Relaxed structures from a DFT study of these cases:
- the C-C pair (interstitial C) in Ir (Fm-3m); 108-site supercell
- interstitial C in Ir (Fm-3m); 108-site supercell

They can include metastable forms, forms that only their symmetry keeps from distorting, and reference structures, such as a clean host or a free molecule. Many lattices were held, and may come from another functional. Learned potentials proposed many of the starting structures, and made any amorphous part.

A supercell with interstitial C and interstitial C (2 C and 108 Ir atoms), relaxed in r2SCAN:
110
Lattice="0 -11.5579 0 -11.5579 0 0 0 0 -11.5579" pbc="T T T"
Ir -0.036 -9.663 -9.663
Ir -7.692 -9.645 -9.743
Ir -9.645 -7.692 -9.743
Ir -5.743 -7.674 -9.663
Ir -0.026 -5.753 -9.656
Ir -7.674 -5.743 -9.663
Ir -9.663 -0.036 -9.663
Ir -5.753 -0.026 -9.656
Ir -3.843 -9.637 -9.649
Ir -1.936 -7.7 -9.649
Ir -3.847 -5.767 -9.64
Ir -9.637 -3.843 -9.649
Ir -5.767 -3.847 -9.64
Ir -1.931 -3.848 -9.63
Ir -7.7 -1.936 -9.649
Ir -3.848 -1.931 -9.63
Ir -0.012 -1.932 -9.64
Ir -1.932 -0.012 -9.64
Ir -9.734 -9.734 -7.705
C -7.661 -9.676 -7.705
Ir -5.65 -9.633 -7.705
Ir -1.939 -9.645 -7.705
C -9.676 -7.661 -7.705
Ir -3.84 -7.692 -7.705
Ir -0.129 -7.704 -7.705
Ir -7.603 -7.603 -7.705
Ir -1.936 -5.772 -7.705
Ir -5.747 -5.747 -7.705
Ir -9.633 -5.65 -7.705
Ir -3.85 -3.85 -7.705
Ir -7.692 -3.84 -7.705
Ir -0.007 -3.843 -7.705
Ir -9.645 -1.939 -7.705
Ir -5.772 -1.936 -7.705
Ir -1.929 -1.929 -7.705
Ir -7.704 -0.129 -7.705
Ir -3.843 -0.007 -7.705
Ir -0.032 -0.032 -7.705
Ir -3.843 -9.637 -5.762
Ir -1.936 -7.7 -5.762
Ir -3.847 -5.767 -5.771
Ir -0.026 -5.753 -5.754
Ir -9.637 -3.843 -5.762
Ir -5.767 -3.847 -5.771
Ir -1.931 -3.848 -5.781
Ir -7.7 -1.936 -5.762
Ir -3.848 -1.931 -5.781
Ir -0.012 -1.932 -5.771
Ir -5.753 -0.026 -5.754
Ir -1.932 -0.012 -5.771
Ir -0.036 -9.663 -5.748
Ir -7.692 -9.645 -5.668
Ir -9.645 -7.692 -5.668
Ir -5.743 -7.674 -5.748
Ir -7.674 -5.743 -5.748
Ir -9.663 -0.036 -5.748
Ir -9.641 -9.641 -3.834
Ir -5.767 -9.631 -3.839
Ir -1.932 -9.632 -3.847
Ir -7.695 -7.695 -3.834
Ir -3.847 -7.704 -3.847
Ir -0.012 -7.706 -3.839
Ir -9.631 -5.767 -3.839
Ir -5.772 -5.772 -3.84
Ir -1.93 -5.777 -3.845
Ir -7.704 -3.847 -3.847
Ir -3.85 -3.85 -3.847
Ir -0.002 -3.849 -3.845
Ir -9.632 -1.932 -3.847
Ir -5.777 -1.93 -3.845
Ir -1.929 -1.929 -3.847
Ir -7.706 -0.012 -3.839
Ir -3.849 -0.002 -3.845
Ir -0.007 -0.007 -3.84
Ir -7.7 -9.637 -1.926
Ir -3.856 -9.628 -1.926
Ir -0.001 -9.638 -1.926
Ir -9.637 -7.7 -1.926
Ir -5.778 -7.699 -1.926
Ir -1.923 -7.709 -1.926
Ir -7.699 -5.778 -1.926
Ir -3.849 -5.779 -1.926
Ir -0.005 -5.774 -1.926
Ir -9.628 -3.856 -1.926
Ir -1.928 -3.851 -1.926
Ir -5.779 -3.849 -1.926
Ir -7.709 -1.923 -1.926
Ir -3.851 -1.928 -1.926
Ir 0 -1.93 -1.926
Ir -9.638 -0.001 -1.926
Ir -5.774 -0.005 -1.926
Ir -1.93 0 -1.926
Ir -9.641 -9.641 -0.018
Ir -5.767 -9.631 -0.013
Ir -1.932 -9.632 -0.005
Ir -7.695 -7.695 -0.018
Ir -3.847 -7.704 -0.005
Ir -0.012 -7.706 -0.013
Ir -9.631 -5.767 -0.013
Ir -5.772 -5.772 -0.013
Ir -1.93 -5.777 -0.008
Ir -7.704 -3.847 -0.005
Ir -3.85 -3.85 -0.005
Ir -0.002 -3.849 -0.008
Ir -9.632 -1.932 -0.005
Ir -5.777 -1.93 -0.008
Ir -1.929 -1.929 -0.005
Ir -7.706 -0.012 -0.013
Ir -3.849 -0.002 -0.008
Ir -0.007 -0.007 -0.013

A supercell with interstitial C and interstitial C (2 C and 108 Ir atoms), relaxed in r2SCAN:
110
Lattice="0 -11.5579 0 -11.5579 0 0 0 0 -11.5579" pbc="T T T"
Ir -7.657 -9.632 -9.68
Ir -0.048 -9.632 -9.68
Ir -9.632 -7.695 -9.74
Ir -7.675 -5.755 -9.662
Ir -0.031 -5.755 -9.662
Ir -9.632 -3.853 -9.671
Ir -7.675 -1.95 -9.662
Ir -0.031 -1.95 -9.662
Ir -9.632 -0.01 -9.74
Ir -3.853 -9.632 -9.643
Ir -5.764 -7.702 -9.642
Ir -1.941 -7.702 -9.642
Ir -3.853 -5.776 -9.635
Ir -5.765 -3.853 -9.632
Ir -1.941 -3.853 -9.632
Ir -3.853 -1.93 -9.635
Ir -5.764 -0.003 -9.642
Ir -1.941 -0.003 -9.642
Ir -3.853 -11.551 -7.705
Ir -9.632 -9.632 -7.705
Ir -5.762 -9.632 -7.705
Ir -1.943 -9.632 -7.705
Ir -7.597 -7.695 -7.705
Ir -3.853 -7.712 -7.705
Ir -0.109 -7.695 -7.705
C -9.632 -7.579 -7.705
Ir -5.768 -5.777 -7.705
Ir -1.937 -5.777 -7.705
Ir -9.632 -5.62 -7.705
Ir -7.666 -3.853 -7.705
Ir -3.853 -3.853 -7.705
Ir -0.039 -3.853 -7.705
Ir -9.632 -2.085 -7.705
Ir -5.768 -1.928 -7.705
Ir -1.937 -1.928 -7.705
C -9.632 -0.126 -7.705
Ir -7.597 -0.01 -7.705
Ir -0.109 -0.01 -7.705
Ir -3.853 -9.632 -5.768
Ir -5.764 -7.702 -5.769
Ir -1.941 -7.702 -5.769
Ir -3.853 -5.776 -5.775
Ir -5.765 -3.853 -5.779
Ir -1.941 -3.853 -5.779
Ir -3.853 -1.93 -5.775
Ir -5.764 -0.003 -5.769
Ir -1.941 -0.003 -5.769
Ir -7.657 -9.632 -5.731
Ir -0.048 -9.632 -5.731
Ir -9.632 -7.695 -5.67
Ir -7.675 -5.755 -5.748
Ir -0.031 -5.755 -5.748
Ir -9.632 -3.853 -5.74
Ir -7.675 -1.95 -5.748
Ir -0.031 -1.95 -5.748
Ir -9.632 -0.01 -5.67
Ir -3.853 -7.702 -3.851
Ir -3.853 -0.003 -3.851
Ir -9.632 -9.632 -3.836
Ir -5.766 -9.632 -3.84
Ir -1.939 -9.632 -3.84
Ir -7.695 -7.702 -3.838
Ir -0.01 -7.702 -3.838
Ir -9.632 -5.777 -3.842
Ir -5.771 -5.778 -3.845
Ir -1.934 -5.778 -3.845
Ir -7.705 -3.853 -3.838
Ir -3.853 -3.853 -3.85
Ir 0 -3.853 -3.838
Ir -9.632 -1.928 -3.842
Ir -5.771 -1.927 -3.845
Ir -1.934 -1.927 -3.845
Ir -7.695 -0.003 -3.838
Ir -0.01 -0.003 -3.838
Ir -9.632 -11.551 -1.926
Ir -7.694 -9.632 -1.926
Ir -3.853 -9.632 -1.926
Ir -0.011 -9.632 -1.926
Ir -9.632 -7.712 -1.926
Ir -5.777 -7.702 -1.926
Ir -1.928 -7.702 -1.926
Ir -7.702 -5.776 -1.926
Ir -3.853 -5.779 -1.926
Ir -0.004 -5.776 -1.926
Ir -9.632 -3.853 -1.926
Ir -5.776 -3.853 -1.926
Ir -1.929 -3.853 -1.926
Ir -7.702 -1.93 -1.926
Ir -3.853 -1.926 -1.926
Ir -0.004 -1.93 -1.926
Ir -5.777 -0.003 -1.926
Ir -1.928 -0.003 -1.926
Ir -9.632 -9.632 -0.017
Ir -5.766 -9.632 -0.012
Ir -1.939 -9.632 -0.012
Ir -7.695 -7.702 -0.015
Ir -3.853 -7.702 -0.002
Ir -0.01 -7.702 -0.015
Ir -9.632 -5.777 -0.011
Ir -5.771 -5.778 -0.008
Ir -1.934 -5.778 -0.008
Ir -7.705 -3.853 -0.014
Ir -3.853 -3.853 -0.003
Ir 0 -3.853 -0.014
Ir -9.632 -1.928 -0.011
Ir -5.771 -1.927 -0.008
Ir -1.934 -1.927 -0.008
Ir -7.695 -0.003 -0.015
Ir -3.853 -0.003 -0.002
Ir -0.01 -0.003 -0.015

A supercell with interstitial C and interstitial C (2 C and 108 Ir atoms), relaxed in r2SCAN:
110
Lattice="0 -11.5579 0 -11.5579 0 0 0 0 -11.5579" pbc="T T T"
Ir -3.842 -7.696 -11.556
Ir -9.641 -1.937 -11.556
Ir -9.659 -7.678 -9.726
Ir -0.029 -5.75 -9.658
Ir -0.037 -9.661 -9.647
Ir -3.843 -9.638 -9.629
Ir -5.742 -7.676 -9.616
Ir -1.936 -7.699 -9.634
Ir -3.846 -5.767 -9.638
Ir -7.676 -5.742 -9.647
Ir -9.638 -3.843 -9.634
Ir -5.767 -3.846 -9.626
Ir -1.931 -3.848 -9.635
Ir -7.699 -1.936 -9.629
Ir -3.848 -1.931 -9.628
Ir -0.012 -1.933 -9.638
Ir -9.661 -0.037 -9.616
Ir -5.75 -0.029 -9.605
Ir -1.933 -0.012 -9.626
Ir -7.678 -9.659 -9.538
Ir -3.847 -11.556 -7.699
Ir -9.641 -9.749 -7.693
Ir -5.756 -9.639 -7.692
Ir -1.937 -9.641 -7.707
C -9.624 -7.713 -7.702
Ir -7.588 -7.696 -7.693
Ir -3.846 -7.704 -7.699
Ir -0.107 -7.707 -7.703
Ir -5.765 -5.762 -7.699
Ir -1.935 -5.768 -7.703
Ir -9.63 -5.672 -7.703
Ir -3.849 -3.854 -7.703
Ir -7.696 -3.842 -7.707
Ir -0.011 -3.844 -7.703
Ir -9.633 -1.933 -7.699
Ir -5.78 -1.932 -7.699
Ir -1.925 -1.93 -7.703
Ir -7.698 -0.023 -7.692
Ir -0.017 -0.014 -7.699
Ir -7.68 -9.657 -5.755
Ir -0.022 -9.657 -5.755
Ir -3.855 -9.638 -5.772
Ir -5.761 -7.698 -5.768
Ir -1.935 -7.709 -5.771
Ir -7.68 -5.757 -5.755
Ir -3.848 -5.77 -5.772
Ir -0.026 -5.753 -5.755
Ir -9.628 -3.844 -5.771
Ir -5.776 -3.847 -5.778
Ir -1.931 -3.848 -5.778
Ir -7.699 -1.924 -5.772
Ir -3.85 -1.929 -5.782
Ir -0.009 -1.931 -5.772
Ir -9.639 -0.018 -5.768
Ir -5.769 -0.01 -5.778
Ir -1.932 -0.003 -5.778
Ir -9.635 -7.702 -5.673
Ir -9.642 -9.642 -3.853
Ir -5.764 -9.631 -3.857
Ir -7.694 -7.694 -3.853
Ir -3.846 -7.704 -3.86
Ir -5.772 -5.772 -3.853
Ir -3.85 -3.85 -3.853
Ir -9.633 -1.933 -3.86
Ir -5.776 -1.931 -3.856
Ir -1.929 -1.929 -3.853
Ir -7.706 -0.015 -3.857
Ir -3.848 -0.003 -3.856
Ir -0.007 -0.007 -3.853
Ir -1.933 -9.633 -3.846
Ir -0.015 -7.706 -3.849
Ir -9.631 -5.764 -3.849
Ir -1.931 -5.776 -3.849
Ir -7.704 -3.846 -3.846
Ir -0.003 -3.848 -3.849
Ir -7.702 -9.635 -2.032
Ir -9.657 -7.68 -1.951
Ir -5.757 -7.68 -1.95
Ir -9.657 -0.022 -1.95
Ir -5.753 -0.026 -1.95
Ir -3.844 -9.628 -1.934
Ir -0.018 -9.639 -1.937
Ir -1.924 -7.699 -1.933
Ir -7.698 -5.761 -1.937
Ir -3.847 -5.776 -1.928
Ir -0.01 -5.769 -1.927
Ir -9.638 -3.855 -1.933
Ir -5.77 -3.848 -1.933
Ir -1.929 -3.85 -1.924
Ir -7.709 -1.935 -1.934
Ir -3.848 -1.931 -1.928
Ir -0.003 -1.932 -1.928
Ir -1.931 -0.009 -1.933
Ir -9.749 -9.641 -0.012
C -7.713 -9.624 -0.004
Ir -5.672 -9.63 -0.003
Ir -1.933 -9.633 -0.007
Ir -0.023 -7.698 -0.013
Ir -7.696 -7.588 -0.012
Ir -9.639 -5.756 -0.013
Ir -5.762 -5.765 -0.006
Ir -1.932 -5.78 -0.006
Ir -11.556 -3.847 -0.006
Ir -7.704 -3.846 -0.007
Ir -3.854 -3.849 -0.003
Ir -5.768 -1.935 -0.002
Ir -1.93 -1.925 -0.003
Ir -7.707 -0.107 -0.003
Ir -3.844 -0.011 -0.002
Ir -0.014 -0.017 -0.006
